Relaxed point defects in BeSi3O7 (Aem2)

Each is one defect in a periodic cell, named by the atoms that it adds and removes. Nearby atoms may have rearranged, and its site needn't be the most stable one. Unless it was free, the lattice is the bulk crystal's, which may come from another functional.

One interstitial H atom (Be8HO56Si24, charge +1), loosely relaxed in r2SCAN:
89
Lattice="5.9417 0 -9.5903 -5.9417 0 -9.5903 5.9417 9.3486 -2.3976" pbc="T T T"
Be 5.866 9.261 -20.772
O 4.293 6.014 -19.564
O 5.105 8.549 -19.485
Be 5.785 9.232 -18.177
Si 2.168 1.866 -17.408
O 1.083 0.602 -17.07
O 1.481 3.272 -17.148
O 1.738 5.93 -17.125
O 6.695 8.453 -17.067
O 3.405 7.822 -16.501
Si 5.1 4.698 -15.114
Si 3.915 1.838 -14.964
Si 3.864 7.547 -14.976
O -0.834 0.833 -14.683
O 4.275 3.381 -14.694
O 4.242 6.001 -14.74
O 5.12 8.528 -14.683
O 0.527 4.692 -14.341
O 6.498 4.723 -14.298
O 2.572 1.49 -14.128
O 2.535 7.846 -14.104
O 8.463 7.859 -14.089
Be -0.015 0.01 -13.451
Si 0.895 4.663 -12.768
Si 6.813 4.707 -12.713
Si 2.102 1.793 -12.606
Si 2.058 7.527 -12.604
Si 8.015 7.554 -12.569
O 1.735 3.348 -12.404
O 1.744 5.969 -12.37
O 0.826 0.837 -12.309
O 7.685 5.997 -12.317
O 0.758 8.461 -12.32
O 6.736 8.508 -12.29
O -0.496 4.669 -11.936
O 5.399 4.76 -11.914
O -2.536 1.536 -11.734
O 3.419 1.505 -11.711
O 3.327 7.895 -11.669
O 9.345 7.872 -11.698
Be 0.009 0.007 -11.092
Si -0.845 4.68 -10.362
Si 5.021 4.717 -10.346
Si -2.054 1.835 -10.228
Si 3.864 1.819 -10.193
Si 9.783 7.538 -10.186
Si 3.842 7.567 -10.183
O -1.716 3.388 -9.978
O 4.22 3.375 -9.981
O -0.8 0.863 -9.911
O 5.153 0.864 -9.887
O 4.132 6.007 -9.942
O 5.111 8.519 -9.901
H 1.716 9.114 -9.704
O 0.54 4.646 -9.525
O 6.409 4.746 -9.509
O 2.553 1.506 -9.306
O -3.384 1.559 -9.335
O 8.468 7.788 -9.296
O 2.501 7.95 -9.278
Be 0.002 0.011 -8.706
Be 5.964 9.335 -8.703
Si 0.879 4.647 -7.948
Si 6.735 4.693 -7.933
Si 2.089 1.791 -7.787
Si 8.016 7.498 -7.772
Si 2.058 7.523 -7.741
O 1.714 3.339 -7.55
O 1.741 5.964 -7.607
O 0.826 0.814 -7.504
O 6.742 8.464 -7.502
O -0.505 4.682 -7.106
O 5.345 4.764 -7.112
O 3.418 1.508 -6.907
O -2.46 1.648 -6.93
O 3.384 7.826 -6.891
Be 5.947 9.333 -6.313
Si 5.043 4.703 -5.524
Si 3.841 1.823 -5.382
Si 3.849 7.548 -5.364
O 4.24 3.363 -5.153
O -0.784 0.836 -5.118
O 4.201 6 -5.097
O 5.122 8.515 -5.11
O 2.507 1.543 -4.521
Si 2.059 1.824 -2.995
O 0.811 0.829 -2.711
O 1.659 3.362 -2.73
Be -0.007 0.007 -1.542

One interstitial H atom (Be8HO56Si24, charge -1), loosely relaxed in r2SCAN:
89
Lattice="5.9417 0 -9.5903 -5.9417 0 -9.5903 5.9417 9.3486 -2.3976" pbc="T T T"
Be 5.96 9.341 -20.709
O 4.311 6.003 -19.538
O 5.15 8.541 -19.457
Si 2.105 1.829 -17.39
O 1.714 3.378 -17.167
O 0.845 0.858 -17.093
O 1.648 5.991 -17.092
O 6.761 8.517 -17.091
O 3.321 7.864 -16.368
Be 0.029 0.026 -15.896
Be 5.921 9.311 -15.886
Si 5.075 4.753 -15.112
Si 3.892 1.848 -14.986
Si 3.774 7.59 -14.828
O -0.82 0.855 -14.692
O 4.305 3.387 -14.741
O 4.197 6.024 -14.726
O 5.123 8.508 -14.67
O 0.451 4.285 -14.381
O 6.478 4.793 -14.289
O 2.566 1.55 -14.111
O 8.528 7.749 -14.029
O 2.541 7.957 -13.906
Be 5.944 9.328 -13.504
Si 0.932 4.591 -12.863
O 1.89 5.839 -12.922
Si 6.815 4.704 -12.712
Si 2.093 1.764 -12.582
Si 8.033 7.536 -12.515
O 0.847 0.77 -12.319
O 1.676 3.284 -12.285
O 7.672 5.984 -12.25
Si 2.002 7.407 -12.335
O 6.764 8.514 -12.292
O 0.772 8.562 -12.325
O -0.406 4.818 -11.959
O 5.413 4.704 -11.9
O -2.553 1.517 -11.743
O 3.418 1.481 -11.704
O 3.525 7.794 -11.709
O 9.33 7.871 -11.621
H 1.488 6.901 -10.989
Si -0.805 4.7 -10.402
Si 5.053 4.702 -10.324
Si -2.062 1.825 -10.237
Si 3.857 1.822 -10.187
Si 3.912 7.567 -10.175
O -1.7 3.394 -10.118
Si 9.842 7.552 -10.124
O 4.213 3.382 -9.979
O -0.784 0.874 -9.927
O 5.121 0.878 -9.874
O 4.225 6.001 -9.879
O 5.217 8.499 -9.907
O 0.537 4.561 -9.513
O 6.464 4.687 -9.52
O -3.362 1.566 -9.317
O 2.51 1.575 -9.324
O 8.531 7.795 -9.213
O 2.699 8.019 -9.214
Be 0.009 0.014 -8.711
Si 0.892 4.685 -7.948
Si 6.786 4.673 -7.937
Si 2.071 1.831 -7.794
Si 2.118 7.581 -7.787
O 1.742 6.016 -7.68
Si 8.001 7.54 -7.71
O 0.801 0.877 -7.51
O 1.733 3.385 -7.503
O 6.723 8.51 -7.494
O 5.362 4.613 -7.158
O -0.487 4.748 -7.097
O 3.385 1.456 -6.933
O -2.5 1.591 -6.922
O 3.392 7.787 -6.823
Be 0.009 0.004 -6.307
Si 5.021 4.571 -5.576
Si 3.813 1.763 -5.408
Si 3.906 7.498 -5.332
O 4.035 3.353 -5.236
O -0.812 0.845 -5.114
O 4.352 5.959 -5.123
O 5.138 8.51 -5.089
O 2.493 1.458 -4.531
Be -0.025 0.005 -3.899
Si 2.052 1.798 -3.014
O 1.697 3.363 -2.812
O 0.76 0.88 -2.72
Be 0.029 0 -1.499

One interstitial H atom (Be20HO140Si60, atomic moments summing to 0.5 μB), loosely relaxed in r2SCAN:
221
Lattice="0 9.3486 11.9878 0 -9.3486 11.9878 11.8833 0 -9.5903" pbc="T T T"
Be 11.88 0.004 -8.703
O 11.048 -0.812 -7.492
Si 9.807 1.81 -5.383
O 11.08 0.847 -5.099
O 9.342 -1.515 -4.507
O 8.485 1.515 -4.503
Be 5.95 0.002 -3.905
Si 9.807 -1.807 -2.989
Si 8.023 1.81 -2.987
O 10.173 -3.36 -2.759
O 5.146 -0.841 -2.709
O 11.078 -0.841 -2.706
O 6.753 0.845 -2.705
O 11.351 4.671 -2.339
O 8.486 -1.512 -2.107
O 9.345 1.51 -2.109
Be 5.946 0.002 -1.51
Si 11.003 4.667 -0.762
Si 8.023 -1.807 -0.591
Si 3.867 1.807 -0.59
Si 9.804 1.803 -0.591
O 7.653 -3.36 -0.364
O 10.164 3.357 -0.368
O 10.175 5.984 -0.37
O 6.753 -0.84 -0.311
O 5.139 0.842 -0.31
O 11.076 0.84 -0.307
O 11.357 -4.675 0.072
O 3.397 -1.513 0.302
O 9.343 -1.514 0.292
O 2.546 1.512 0.291
O 8.481 1.511 0.287
Be 5.95 0.003 0.886
Si 11.01 -4.674 1.65
Si 6.815 4.672 1.649
Si 9.805 -7.541 1.81
Si 3.875 -1.8 1.815
Si 9.806 -1.807 1.809
Si 2.082 1.803 1.808
Si 8.022 1.806 1.805
O 10.171 -5.987 2.035
O 4.225 -3.359 2.038
O 10.172 -3.361 2.035
O 7.655 3.359 2.031
O 7.653 5.985 2.033
O 11.077 -8.506 2.088
O 5.154 -0.846 2.083
O 11.077 -0.842 2.092
O 0.811 0.836 2.089
O 6.751 0.844 2.089
O 6.464 -4.669 2.471
O 5.417 4.672 2.469
O 11.381 4.703 2.464
O 2.582 -1.467 2.718
O 8.484 -1.514 2.69
O 3.405 1.515 2.688
O 9.341 1.499 2.684
O 9.346 7.825 2.689
Be -0.001 0.006 3.291
Be 5.946 0 3.286
Si 6.812 -4.673 4.048
Si 5.069 4.673 4.047
Si 11.014 4.668 4.038
Si 8.02 -7.541 4.208
Si 2.083 -1.803 4.213
Si 8.021 -1.807 4.207
Si 3.867 1.805 4.206
Si 9.802 1.806 4.198
Si 9.803 7.539 4.209
O 7.651 -5.987 4.43
O 1.711 -3.363 4.39
O 7.653 -3.361 4.432
O 4.232 3.359 4.432
O 10.147 3.367 4.397
O 4.231 5.986 4.431
O 10.192 5.99 4.444
O 0.806 -0.843 4.489
O 6.75 -0.842 4.488
O 5.137 0.838 4.487
O 11.076 0.846 4.488
O 5.415 -4.673 4.871
O 11.357 -4.675 4.865
O 6.467 4.674 4.87
O 9.341 -7.832 5.089
O 3.398 -1.522 5.104
O 9.342 -1.512 5.087
O 2.545 1.51 5.087
O 8.485 1.51 5.087
O 8.476 7.821 5.085
Be 0.002 0.001 5.687
Be 5.941 -0.004 5.687
Si 5.071 -4.676 6.449
Si 11.011 -4.673 6.443
Si 0.872 4.674 6.441
Si 6.812 4.672 6.448
Si 3.868 -7.545 6.607
Si 3.866 -1.812 6.617
Si 9.806 -1.806 6.604
Si 2.08 1.807 6.603
Si 8.02 1.805 6.603
Si 8.018 7.535 6.605
O 4.234 -5.991 6.832
O 10.172 -5.985 6.829
O 4.233 -3.365 6.843
O 10.173 -3.36 6.828
O 1.711 3.36 6.825
O 7.65 3.358 6.83
O 1.71 5.987 6.827
O 7.651 5.983 6.84
O 5.141 -8.508 6.887
O 5.138 -0.844 6.891
O 11.076 -0.84 6.885
O 0.81 0.841 6.887
O 6.749 0.839 6.885
O 6.752 8.505 6.886
O 0.528 -4.671 7.269
O 6.472 -4.676 7.265
O 5.412 4.672 7.265
O 11.366 4.678 7.269
O 2.544 -1.514 7.496
O 8.484 -1.512 7.485
O 3.401 1.514 7.486
O 9.342 1.514 7.484
O 3.404 7.835 7.479
Be 0.001 -0.001 8.084
Be 5.944 0.001 8.086
Si 0.876 -4.674 8.847
Si 6.817 -4.674 8.843
Si 5.063 4.678 8.843
Si 11.013 4.676 8.844
Si 2.08 -7.542 9.002
Si 2.078 -1.807 9.011
Si 8.02 -1.806 9.002
Si 3.865 1.808 9.003
Si 9.807 1.808 9.001
Si 3.87 7.55 8.997
O 1.713 -5.989 9.229
O 7.657 -5.986 9.228
O 1.712 -3.361 9.236
O 7.654 -3.359 9.227
O 4.226 3.364 9.229
O 10.175 3.361 9.226
O 4.226 5.994 9.225
O 0.806 -0.842 9.286
O 6.75 -0.84 9.285
O 5.137 0.844 9.284
O 11.078 0.842 9.281
O 0.519 4.646 9.646
O 5.418 -4.674 9.662
O 6.461 4.677 9.664
O 3.404 -7.834 9.881
O 3.401 -1.511 9.888
O 9.342 -1.512 9.882
O 2.544 1.51 9.884
O 8.486 1.515 9.883
O 2.559 7.871 9.881
Be -0.001 0 10.483
Be 5.943 0.001 10.483
Si 5.07 -4.674 11.24
Si 0.887 4.676 11.218
Si 6.812 4.677 11.241
Si 3.866 -1.806 11.404
Si 9.809 -1.809 11.398
Si 2.08 1.803 11.401
Si 8.02 1.809 11.399
Si 2.086 7.549 11.39
O 1.759 5.98 11.55
O 4.232 -5.987 11.625
O 4.232 -3.361 11.626
O 1.709 3.358 11.618
O 7.65 3.362 11.624
O 5.138 -0.841 11.683
O 11.078 -0.842 11.678
O 0.807 0.841 11.681
O 6.751 0.842 11.682
O 0.807 8.507 11.671
O 0.526 -4.676 12.059
O 6.469 -4.674 12.059
O 5.413 4.68 12.061
O 2.543 -1.512 12.283
O 8.489 -1.515 12.282
O 3.401 1.509 12.283
O 9.342 1.514 12.281
Be 0 0.001 12.88
Be 5.945 0.001 12.881
Si 0.873 -4.676 13.637
Si 5.065 4.675 13.639
H 0.776 6.831 13.605
Si 2.077 -1.807 13.799
Si 8.021 -1.811 13.797
Si 3.865 1.806 13.8
O 1.707 -5.993 14.02
O 1.711 -3.362 14.021
O 4.228 3.361 14.023
O 0.807 -0.84 14.079
O 6.753 -0.842 14.079
O 5.139 0.842 14.08
O 0.519 4.593 14.462
O 3.4 -1.513 14.678
O 2.546 1.513 14.686
O 8.484 1.513 14.679
Be 0 0.003 15.277
Be 5.945 -0.001 15.278
Si 0.878 4.657 16.035
Si 3.865 -1.808 16.194
Si 2.083 1.806 16.203
O 1.725 3.359 16.449
O 5.137 -0.844 16.476
O 0.81 0.841 16.477
O 6.751 0.84 16.477
O 0.529 -4.674 16.85
O 2.542 -1.514 17.073
O 3.406 1.503 17.079
Be 0.002 0 17.673
Be 5.944 -0.002 17.674
Si 2.08 -1.808 18.59
O 0.809 -0.842 18.872
O 2.545 1.511 19.474
Be 0.002 0 20.069
O 0.806 0.845 21.268
Be 0.001 0 22.465
